Relaxed structures from a DFT study of these cases:
- an O vacancy near the interface of amorphous Al2O3 on amorphous InGaZnO4
- an O vacancy with added H near the interface of amorphous Al2O3 on amorphous InGaZnO4

They can include metastable forms and reference structures, such as a clean host or a free molecule. Learned potentials proposed many of the starting structures, and made any amorphous part.

A periodic cell (Al52Ga20HIn20O157Zn20, charge +3), relaxed in HSE06:
270
Lattice="11 0 0 0 11 0 0 0 25.6374" pbc="T T T"
Ga 8.375 3.677 0.083
O 0.249 10.018 0.187
In 2.565 3.935 0.362
H 8.748 6.121 0.361
O 7.393 9.033 0.369
Zn 3.512 0.577 0.721
Zn 6.341 10.539 0.784
O 9.079 5.422 0.938
O 3.938 5.512 1.04
In 3.434 7.568 1.115
O 1.376 7.85 1.128
In 9.396 9.088 1.084
O 5.813 3.072 1.164
Ga 5.668 4.95 1.188
In 0.127 6.197 1.249
O 9.073 2.859 1.535
Zn 10.987 2.963 1.508
O 0.355 1.036 1.643
O 3.054 2.293 1.601
O 3.333 9.782 1.563
Zn 1.448 9.876 1.785
O 0.941 4.484 2.183
O 5.454 0.26 2.251
O 9.71 7.487 2.533
O 8.832 10.488 2.535
Ga 5.862 1.985 2.601
O 6.404 5.566 2.79
Ga 10.385 0.344 3.048
O 4.434 7.707 2.969
Zn 8.466 5.928 3.088
Ga 2.9 2.05 3.413
Zn 8.851 2.856 3.466
O 0.427 9.759 3.46
In 4.292 9.891 3.498
O 1.175 6.723 3.594
O 7.256 1.851 3.728
O 4.673 2.643 3.876
Ga 10.853 7.98 3.923
O 2.874 0.345 4.035
Ga 1.372 4.857 3.969
Zn 5.078 4.68 4.095
O 9.269 4.55 4.219
Zn 3 7.091 4.25
In 6.083 7.412 4.348
O 6.158 9.454 4.318
O 10.091 1.524 4.378
O 1.706 2.999 4.374
In 7.637 10.898 4.42
O 3.254 5.169 4.519
O 7.948 6.895 4.989
Zn 1.64 10.157 4.998
O 3.072 8.82 5.075
O 6.248 4.109 5.524
Ga 5.668 2.342 5.576
Zn 0.094 2.762 5.614
O 10.713 8.055 5.702
O 0.83 4.864 5.821
O 8.939 10.148 5.827
O 6.616 0.878 6.037
In 8.286 4.97 5.972
O 5.076 6.792 6.084
In 2.733 3.967 6.326
O 4.074 2.253 6.549
Zn 0.323 6.483 6.7
In 8.783 8.22 6.696
O 0.983 10.662 6.753
In 3.925 8.259 6.952
In 9.939 0.411 7.13
Zn 2.721 0.857 7.115
O 9.692 2.52 7.096
O 1.433 2.487 7.154
O 9.435 6.244 7.345
O 4.196 10.332 7.334
Zn 5.627 5.366 7.423
O 1.845 7.583 7.564
O 7.429 4.45 7.796
O 7.03 8.76 7.783
In 6.39 10.797 7.782
O 3.956 4.453 7.929
Ga 0.918 9.169 7.871
O 10.188 8.89 8.44
O 8.355 0.373 8.509
In 8.016 2.567 8.549
Ga 4.333 2.695 8.531
O 6.007 1.898 8.63
In 0.212 3.04 8.773
Zn 8.559 5.532 9.013
O 3.285 1.135 9.08
O 4.214 8.269 9.056
Ga 3.872 10.16 9.232
O 10.873 0.974 9.261
O 5.892 6.064 9.304
O 1.972 9.694 9.348
O 9.445 3.831 9.635
Zn 2.26 7.516 9.579
In 6.305 8.106 9.641
O 5.649 10.386 9.872
Zn 1.587 0.492 9.995
O 1.611 3.891 10.009
Ga 9.983 7.948 10.067
O 8.313 7.087 10.197
O 4.452 3.402 10.36
Ga 4.685 5.256 10.407
O 0.457 6.919 10.365
In 9.319 0.236 10.487
Zn 5.984 1.354 10.558
O 7.902 1.785 10.672
O 3.182 6.363 10.799
Ga 2.801 3.001 11.18
O 9.721 9.366 11.263
O 2.066 1.385 11.597
In 1.16 5.321 11.607
In 9.125 3.08 11.706
O 3.395 9.323 11.823
Zn 7.497 6.371 11.98
Ga 4.207 7.484 11.994
O 5.899 8.426 11.985
O 5.397 5.894 12.061
O 5.181 1.205 12.273
O 10.957 3.625 12.3
Zn 5.02 10.301 12.343
O 10.05 1.006 12.401
O 8.09 4.654 12.486
O 2.77 4.182 12.56
Ga 0.832 1.229 12.921
Ga 9.779 8.941 13.067
O 8.284 7.79 13.254
Ga 2.268 9.104 13.286
Zn 4.307 4.842 13.447
O 0.516 8.276 13.385
O 3.224 7.351 13.516
O 0.51 5.599 13.614
Ga 5.93 2.003 13.703
O 7.794 2.188 13.768
Ga 6.658 8.441 13.803
O 1.463 10.737 13.824
O 5.845 3.805 14.046
Al 0.013 3.975 14.093
Al 7.697 4.074 14.101
O 6.23 10.188 14.094
O 0.66 2.301 14.375
O 9.499 10.027 14.533
Al 0.613 6.978 14.601
In 9.3 1.143 14.808
O 9.376 3.802 14.878
O 7.417 5.574 15.099
O 3.025 9.23 15.108
Al 3.57 7.5 15.323
O 5.71 7.599 15.258
O 5.311 1.448 15.397
O 4.072 5.684 15.36
O 10.167 7.268 15.548
Al 1.831 10.435 15.563
O 1.913 6.755 15.723
Al 6.175 10.932 15.691
O 3.005 3.367 15.801
Al 5.768 5.699 15.851
O 0.631 4.233 15.964
Al 8.634 6.506 16.03
Al 9.785 9.001 15.969
Al 1.337 2.483 16.078
Al 2.38 5.027 16.062
O 7.818 0.348 16.236
O 2.159 0.948 16.308
Al 4.558 2.767 16.394
O 8.165 8.263 16.351
O 0.402 9.665 16.379
O 10.478 1.905 16.59
Al 9.787 3.623 16.692
O 5.696 4.111 16.81
O 5.523 9.754 16.831
Al 6.492 8.209 16.936
O 8.952 5.201 17.211
O 8.063 2.875 17.274
O 3.902 7.666 17.274
O 6.629 6.377 17.41
Al 7.26 4.397 17.612
Al 7.878 1.211 17.774
O 2.351 5.229 17.84
Al 4.151 9.305 17.831
O 2.682 10.14 17.783
O 4.223 1.916 17.899
Al 2.578 1.021 18.124
O 1.516 2.573 18.051
Al 0.938 9.552 18.087
Al 2.706 6.865 18.325
O 10.357 3.614 18.54
Al 10.861 1.816 18.598
O 1.295 7.874 18.576
O 10.186 9.102 18.641
O 6.454 0.592 18.655
O 6.731 8.484 18.726
O 0.807 0.195 18.843
O 9.283 0.895 18.789
Al 1.201 4.247 18.797
Al 7.228 6.788 19.152
O 8.979 6.798 19.31
Al 5.038 1.521 19.425
O 7.452 4.74 19.357
Al 9.429 5.016 19.36
Al 10.67 7.471 19.395
O 0.218 5.658 19.555
O 4.562 9.353 19.639
Al 9.509 10.375 19.638
Al 6.38 9.994 19.732
O 3.315 0.871 19.891
O 3.581 6.705 19.862
O 2.199 4.089 20.314
O 0.493 1.956 20.431
O 5.875 2.848 20.439
O 6.035 6.416 20.437
O 7.992 10.199 20.432
Al 0.962 0.221 20.707
Al 4.894 7.783 20.706
Al 6.145 4.659 20.801
O 5.578 0.344 20.891
O 2.044 9.721 20.875
Al 3.714 10.447 20.917
Al 3.037 5.483 21.014
O 9.521 4.755 21.125
O 10.954 7.634 21.126
O 10.401 10.471 21.111
Al 1.434 2.969 21.459
O 6.251 8.786 21.486
Al 6.566 1.675 21.639
Al 0.09 5.761 21.628
O 4.451 4.681 21.805
Al 1.591 8.164 21.777
O 1.844 6.345 21.938
O 3.709 8.134 22.036
Al 7.681 9.611 22.033
O 8.2 2.241 22.155
Al 8.697 3.952 22.394
O 7.05 4.723 22.428
O 1.015 0.471 22.533
O 2.768 2.407 22.517
O 0.595 4.052 22.488
O 3.818 10.852 22.727
Al 4.215 3.294 22.885
Al 10.623 10.289 22.868
O 7.175 0.095 23.016
O 9.081 9.117 22.995
O 5.516 2.053 23.06
Al 2.476 0.832 23.306
O 10.378 6.04 23.269
O 0.724 8.858 23.31
Al 5.387 0.076 23.544
Al 8.419 1.317 23.696
Al 9.614 7.524 23.657
Al 4.199 8.165 23.684
Al 6.694 5.739 23.821
O 7.881 7.061 24.007
O 9.942 0.54 24.125
O 9.306 3.832 24.076
Al 0.071 4.365 24.126
O 5.479 9.366 24.135
O 5.422 6.925 24.249
O 4.237 3.487 24.641
Al 6.699 8.209 24.635
O 2.872 8.188 24.791
O 7.483 2.125 24.949
O 2.135 0.651 24.975
Al 5.708 2.467 25.065
Al 1.034 8.508 25.05
O 5.208 0.728 25.222
O 0.529 2.773 25.201
O 1.142 5.28 25.234
O 6.8 4.798 25.308
O 10.262 7.744 25.308
Al 0.392 0.899 25.407

A periodic cell (Al52Ga20In20O158Zn20), relaxed in r2SCAN:
270
Lattice="11 0 0 0 11 0 0 0 25.6374" pbc="T T T"
O 0.31 9.987 0.206
In 2.575 3.913 0.486
Zn 3.451 0.556 0.705
O 6.566 6.995 0.819
O 5.583 8.136 0.868
Zn 6.461 10.464 0.888
In 9.369 8.986 0.985
Ga 5.75 5.129 1.123
O 3.944 5.445 1.089
In 3.526 7.525 1.101
O 1.418 7.756 1.11
O 5.812 3.125 1.157
O 9.235 4.456 1.221
In 0.113 6.115 1.267
O 10.773 1.159 1.531
Zn 10.724 3.076 1.508
O 3.317 9.819 1.594
O 2.971 2.195 1.681
Zn 1.444 9.65 1.818
O 1.004 4.375 2.183
O 5.666 0.168 2.446
O 9.615 7.26 2.428
O 8.692 10.268 2.481
Ga 5.94 2.014 2.579
O 6.413 5.367 2.889
Zn 8.431 5.583 2.943
Ga 10.203 0.195 2.984
O 4.244 7.597 3.119
O 7.572 1.787 3.348
O 0.309 9.651 3.386
Ga 2.844 2.008 3.504
O 1.033 6.632 3.592
In 4.167 9.802 3.558
O 4.689 2.555 3.879
Ga 10.669 7.86 3.894
Ga 1.328 4.789 3.996
O 2.78 0.302 4.111
Zn 5.015 4.601 4.075
In 7.317 10.758 4.122
O 9.412 4.505 4.236
Zn 8.887 2.686 4.298
Zn 2.827 7.047 4.321
In 6.005 7.239 4.32
O 10.271 1.25 4.459
O 1.652 2.969 4.501
O 3.213 5.124 4.564
O 5.92 9.296 4.551
O 7.907 6.828 5.019
Zn 1.462 10.125 4.998
O 2.864 8.787 5.133
O 6.233 4.073 5.535
O 8.68 10.011 5.521
Ga 5.53 2.372 5.647
O 10.643 8.106 5.681
O 6.532 0.891 5.802
Zn 0.131 3.023 5.853
O 0.854 4.963 5.909
In 8.334 4.955 6.012
O 5.012 6.761 6.154
In 9.791 0.489 6.422
O 9.285 2.708 6.482
In 2.747 4.119 6.483
O 3.962 2.312 6.626
In 8.651 8.186 6.584
Zn 0.305 6.594 6.77
O 0.869 10.759 6.764
In 3.887 8.314 6.927
Zn 2.589 0.932 7.174
O 4.161 10.417 7.302
O 1.352 2.62 7.353
O 9.442 6.309 7.407
Zn 5.671 5.449 7.461
O 1.75 7.702 7.64
In 6.375 10.824 7.597
O 7.058 8.833 7.822
O 7.402 4.509 7.85
Ga 0.846 9.319 7.967
O 8.481 0.477 8.083
O 4.037 4.497 8.081
In 8.083 2.583 8.397
O 6.06 1.873 8.536
Ga 4.385 2.707 8.606
O 10.143 9.062 8.673
Zn 8.565 5.547 9.049
O 4.21 8.338 9.05
O 3.293 1.192 9.147
In 0.374 3.095 9.141
Ga 3.898 10.242 9.201
O 5.964 6.155 9.337
O 1.989 9.781 9.398
O 9.45 3.775 9.561
Zn 2.325 7.599 9.596
O 10.956 1.14 9.718
In 6.335 8.195 9.686
O 5.682 10.43 9.844
In 9.342 10.89 9.948
O 1.926 3.937 10.12
Zn 1.664 0.48 10.235
Ga 10.059 7.9 10.19
O 8.391 7.062 10.276
O 4.668 3.393 10.437
Ga 4.777 5.273 10.396
O 0.577 6.929 10.429
Zn 6.118 1.302 10.517
O 8.055 1.495 10.547
O 3.279 6.403 10.804
Ga 3.043 2.969 11.316
O 9.832 9.38 11.346
In 9.175 2.803 11.688
In 1.38 5.378 11.658
O 2.238 1.401 11.787
O 3.419 9.348 11.858
Zn 7.6 6.261 11.975
Ga 4.284 7.52 11.999
O 5.94 8.5 11.976
O 10.965 3.718 12.105
O 5.513 5.935 12.071
O 5.234 1.246 12.236
Zn 5.058 10.341 12.331
O 8.17 4.503 12.421
O 2.934 4.214 12.632
O 10.156 1.141 12.838
Ga 0.982 1.276 13.108
Ga 9.839 8.913 13.126
O 8.349 7.718 13.253
Ga 2.317 9.1 13.33
O 0.592 8.233 13.447
Zn 4.443 4.931 13.469
O 3.301 7.32 13.521
Ga 5.961 2.027 13.692
O 0.671 5.548 13.706
O 7.815 2.17 13.812
Ga 6.737 8.433 13.766
Al 0 3.96 13.86
O 1.528 10.73 13.928
O 5.918 3.826 14.063
Al 7.791 4.039 14.08
O 6.301 10.19 14.057
O 1.01 2.612 14.354
O 9.523 9.902 14.625
Al 0.697 6.949 14.68
In 9.328 1.03 14.814
O 9.512 3.849 14.851
O 7.505 5.55 15.072
O 3.155 9.225 15.104
O 5.782 7.598 15.229
Al 3.699 7.503 15.326
O 5.341 1.432 15.377
O 4.176 5.69 15.375
O 10.26 7.203 15.645
Al 1.975 10.418 15.652
Al 6.216 10.916 15.655
O 3.094 3.389 15.847
O 2.028 6.765 15.775
Al 5.869 5.661 15.851
Al 1.421 2.526 16.108
Al 2.524 5.046 16.109
Al 8.697 6.458 16.055
Al 9.867 8.943 16.094
O 7.849 0.274 16.241
O 2.252 0.988 16.294
Al 4.621 2.74 16.406
O 0.731 4.258 16.433
O 8.226 8.202 16.378
O 0.511 9.633 16.376
O 10.562 1.864 16.462
Al 9.879 3.571 16.686
O 5.767 4.072 16.808
O 5.577 9.75 16.799
Al 6.541 8.197 16.921
O 8.101 2.78 17.217
O 8.957 5.123 17.225
O 4.02 7.674 17.286
O 6.665 6.363 17.395
Al 7.316 4.287 17.626
O 2.756 10.148 17.691
Al 7.921 1.134 17.776
Al 4.231 9.318 17.834
O 4.299 1.885 17.907
O 2.648 5.212 17.872
Al 2.639 1.017 18.131
O 1.563 2.515 18.102
Al 1.019 9.549 18.08
Al 2.799 6.877 18.319
Al 1.183 4.301 18.475
O 10.204 9.049 18.524
O 10.297 3.464 18.554
O 1.413 7.915 18.564
O 6.508 0.531 18.679
O 9.347 0.785 18.749
Al 10.911 1.769 18.674
O 6.784 8.486 18.707
O 0.885 0.164 18.837
O 0.149 5.707 18.922
Al 7.241 6.777 19.137
Al 9.491 5.01 19.24
O 8.969 6.796 19.349
Al 10.727 7.402 19.267
Al 5.088 1.462 19.441
O 7.486 4.672 19.351
O 4.59 9.339 19.621
Al 9.512 10.266 19.627
Al 6.423 9.939 19.785
O 3.359 0.832 19.885
O 3.55 6.731 19.916
O 1.977 4.218 20.247
O 5.907 2.786 20.429
O 5.999 6.37 20.357
O 0.471 1.883 20.471
O 8.03 10.172 20.506
Al 1.007 0.167 20.711
Al 6.144 4.605 20.732
Al 4.891 7.76 20.696
O 2.09 9.707 20.84
O 5.584 0.302 20.909
O 9.743 4.728 21.017
Al 3.013 5.446 20.994
O 0.137 7.449 20.988
O 10.484 10.328 21.046
Al 3.762 10.417 20.967
Al 1.394 3.003 21.395
O 6.271 8.741 21.409
Al 6.557 1.629 21.696
O 4.436 4.605 21.728
Al 0.18 5.744 21.786
Al 1.69 8.134 21.756
O 3.702 8.241 21.988
O 8.223 2.196 22.132
O 1.945 6.304 22.078
Al 7.657 9.537 22.113
Al 8.759 3.929 22.221
O 7.138 4.736 22.262
O 2.755 2.395 22.413
O 1.029 0.399 22.527
O 0.65 4.032 22.56
Al 10.649 10.197 22.827
O 3.84 10.909 22.781
Al 4.175 3.283 22.901
O 9.143 9.041 22.926
O 7.136 0.089 23.022
O 5.57 2.151 23.114
Al 2.455 0.866 23.314
O 10.324 6.033 23.284
O 0.777 8.808 23.263
Al 6.657 5.742 23.646
Al 4.192 8.084 23.645
Al 8.427 1.258 23.697
Al 9.493 7.466 23.718
Al 5.385 10.961 23.678
O 9.292 3.819 23.919
O 5.289 6.754 23.976
O 7.78 7.07 23.971
O 9.946 0.46 24.069
O 5.486 9.248 24.066
Al 0.057 4.258 24.182
O 4.105 3.386 24.662
O 2.871 8.171 24.759
Al 6.588 8.085 24.926
O 2.064 0.759 24.987
O 7.571 2.064 25.041
Al 1.072 8.444 25.016
Al 5.701 2.503 25.075
O 6.685 4.639 25.059
O 0.316 2.74 25.222
O 5.222 0.721 25.299
O 1.117 5.214 25.253
O 10.31 7.658 25.291
Al 0.28 0.878 25.405
Ga 8.292 3.749 25.468
O 7.666 9.411 25.543
